Relaxed surfaces of AgCuI2 (I-42d)

Miller indices refer to the conventional cell with roughly a = 6.3 Å, c = 12.5 Å. A slab's termination, or an adsorbate's site, needn't be the most stable one. Unless it was free, the lattice is the bulk crystal's, which may come from another functional.

A (110) slab (6 Ag, 6 Cu and 12 I atoms), relaxed in r2SCAN:
24
Lattice="7.6245 0 0 -2.3216 7.2624 0 0 0 25.9231" pbc="T T F"
I 2.878 6.132 7.068
I -0.03 2.519 7.379
Cu 7.078 0.149 8.127
Ag 1.841 4.124 8.852
Cu -0.863 3.687 9.508
I -0.98 6.289 9.465
Ag 1.93 7.122 9.479
I 4.208 2.734 9.723
Cu 2.695 3.624 11.595
I 0.221 2.83 11.75
Ag -2.312 7.252 11.753
I 2.706 6.2 12.049
I 3.867 2.569 13.874
Ag -1.151 3.621 14.17
I -0.94 6.462 14.173
Cu 1.534 7.255 14.328
I 3.048 6.365 16.2
Cu 0.298 0.056 16.415
Ag 3.091 3.491 16.444
I 0.181 2.657 16.458
Ag 3.002 0.493 17.071
Cu 5.918 3.78 17.796
I -1.19 6.151 18.544
I 4.039 2.501 18.855

A (102) slab (10 Ag, 10 Cu and 20 I atoms), relaxed in r2SCAN:
40
Lattice="6.3585 0 0 0 17.7029 0 0 0 23.525" pbc="T T F"
I 5.013 2.262 7.143
I 5.112 6.541 7.202
I 4.768 15.395 7.168
I 4.823 10.758 7.355
Cu 5.989 4.356 8.122
Cu 6.015 8.686 8.177
Ag 5.337 13.151 8.82
Ag 5.353 17.647 8.799
Ag 3.38 2.135 9.412
Ag 3.357 6.568 9.369
Cu 3.393 11.133 9.444
I 1.881 13.242 9.386
Cu 3.58 15.373 9.423
I 1.811 17.45 9.522
I 1.745 8.92 9.583
I 1.57 4.344 9.758
Cu 0.13 17.573 11.473
Ag 0.123 13.101 11.587
I 4.888 15.493 11.669
I 5.088 2.071 11.762
I 4.646 10.922 11.762
I 4.888 6.351 11.856
Ag 0.123 8.743 11.938
Cu 0.13 4.271 12.052
I 1.57 17.5 13.767
I 1.745 12.925 13.942
I 1.811 4.395 14.003
Ag 3.38 2.006 14.113
Cu 3.58 6.471 14.102
I 1.881 8.603 14.139
Cu 3.393 10.711 14.081
Ag 3.357 15.277 14.156
Ag 5.353 4.197 14.726
Ag 5.337 8.693 14.705
Cu 6.015 13.158 15.348
Cu 5.989 17.489 15.403
I 4.823 11.086 16.17
I 5.112 15.304 16.323
I 5.013 1.88 16.382
I 4.768 6.45 16.357

A (111) slab (10 Ag, 10 Cu and 20 I atoms), relaxed in r2SCAN with the first 16 atoms held:
40
Lattice="8.9923 0 0 -4.4962 13.1104 0 0 0 24.5636" pbc="T T F"
I 4.637 0.724 10.368
I -0.141 0.627 10.633
Ag 2.248 2.121 11.028
Cu 6.744 2.121 11.028
I -2.389 10.171 11.423
I 2.389 10.074 11.689
Ag 0 11.568 12.084
Cu 4.496 11.568 12.084
I 0.141 6.508 12.479
I 4.355 6.411 12.745
Ag -2.248 7.905 13.14
Cu 2.248 7.905 13.14
I 6.603 2.845 13.535
I 2.389 2.748 13.801
Ag 0 4.242 14.196
Cu 4.496 4.242 14.196
I 2.373 12.001 7.076
I -1.981 11.61 7.362
I 4.407 8.116 8.368
Cu 0.25 12.175 8.371
I -0.258 7.972 8.552
Ag 1.934 9.685 8.602
Cu -2.429 9.46 8.714
Ag 4.52 11.281 8.779
I 2.07 4.344 9.329
I 6.869 4.234 9.518
Ag 4.49 5.67 9.816
Cu -0.037 5.75 9.873
Ag 6.827 0.017 12.967
Ag 4.483 9.454 14.119
Cu 2.381 0.256 14.297
I 4.63 12.305 14.711
I 0.067 12.258 14.894
Cu -0.11 9.746 15.255
Ag 2.323 5.78 15.518
I 2.138 8.668 15.721
I -2.254 8.621 15.948
Cu -2.085 6.094 16.31
I 4.74 4.847 16.726
I 0.024 4.9 16.963
